Relaxed structures from a DFT study of perovskite SrTiO3 with 1 Ba for Sr in 4 formula units; (111) film clamped to the lattice of SrRuO3

They can include metastable forms, forms that only their symmetry keeps from distorting, and reference structures, such as a clean host or a free molecule. Many lattices were held, and may come from another functional. Learned potentials proposed many of the starting structures, and made any amorphous part.

A crystal, started in the perovskite structure (BaSr3Ti4O12), relaxed in PBEsol while clamped as a (111) film:
{"group": "Pm", "cell": {"a": 5.547, "b": 5.516, "c": 7.817, "beta": 90.4}, "sites": [["Ba", "1a", 0.0107, 0, 0.4909], ["O", "1a", 0.5013, 0, 0.4952], ["O", "1a", 0.505, 0, 0.9945], ["O", "1b", 0.0049, 0.5, 0.4953], ["O", "1b", 0.9964, 0.5, 0.9945], ["O", "2c", 0.2531, 0.2513, 0.7511], ["O", "2c", 0.2534, 0.2516, 0.2389], ["O", "2c", 0.7493, 0.2524, 0.2429], ["O", "2c", 0.75, 0.2517, 0.7468], ["Sr", "1a", 0.015, 0, 0.9895], ["Sr", "1b", 0.5154, 0.5, 0.9895], ["Sr", "1b", 0.516, 0.5, 0.4885], ["Ti", "1a", 0.5167, 0, 0.2358], ["Ti", "1a", 0.5176, 0, 0.7403], ["Ti", "1b", 0.0172, 0.5, 0.2357], ["Ti", "1b", 0.0182, 0.5, 0.7407]]}

A crystal, started in the perovskite structure (BaSr3Ti4O12), relaxed in r2SCAN+rVV10 while clamped as a (111) film:
{"group": "Pm", "cell": {"a": 5.555, "b": 5.529, "c": 7.831, "beta": 90.31}, "sites": [["Ba", "1a", 0.0101, 0, 0.4913], ["O", "1a", 0.5033, 0, 0.9943], ["O", "1a", 0.5036, 0, 0.495], ["O", "1b", 0.0037, 0.5, 0.4951], ["O", "1b", 0, 0.5, 0.9943], ["O", "2c", 0.254, 0.2521, 0.7497], ["O", "2c", 0.2544, 0.2523, 0.2392], ["O", "2c", 0.7501, 0.2519, 0.2408], ["O", "2c", 0.7505, 0.2514, 0.7478], ["Sr", "1a", 0.0133, 0, 0.9902], ["Sr", "1b", 0.5135, 0.5, 0.9903], ["Sr", "1b", 0.514, 0.5, 0.4896], ["Ti", "1a", 0.5159, 0, 0.2362], ["Ti", "1a", 0.5167, 0, 0.7412], ["Ti", "1b", 0.0164, 0.5, 0.2361], ["Ti", "1b", 0.0172, 0.5, 0.7414]]}

A crystal, started in the perovskite structure (BaSr3Ti4O12), relaxed in LDA while clamped as a (111) film:
{"group": "Pm", "cell": {"a": 5.492, "b": 5.465, "c": 7.74, "beta": 90.31}, "sites": [["Ba", "1a", 0.0088, 0, 0.4924], ["O", "1a", 0.4982, 0, 0.4927], ["O", "1a", 0.5174, 0, 0.9927], ["O", "1b", 0.0162, 0.5, 0.4928], ["O", "1b", 0.9921, 0.5, 0.9927], ["O", "2c", 0.2555, 0.2507, 0.7528], ["O", "2c", 0.2555, 0.2507, 0.233], ["O", "2c", 0.7517, 0.2531, 0.2442], ["O", "2c", 0.7518, 0.2529, 0.7412], ["Sr", "1a", 0.0107, 0, 0.9921], ["Sr", "1b", 0.5119, 0.5, 0.4919], ["Sr", "1b", 0.512, 0.5, 0.9922], ["Ti", "1a", 0.5121, 0, 0.2398], ["Ti", "1a", 0.5126, 0, 0.7443], ["Ti", "1b", 0.0122, 0.5, 0.2395], ["Ti", "1b", 0.0129, 0.5, 0.7445]]}
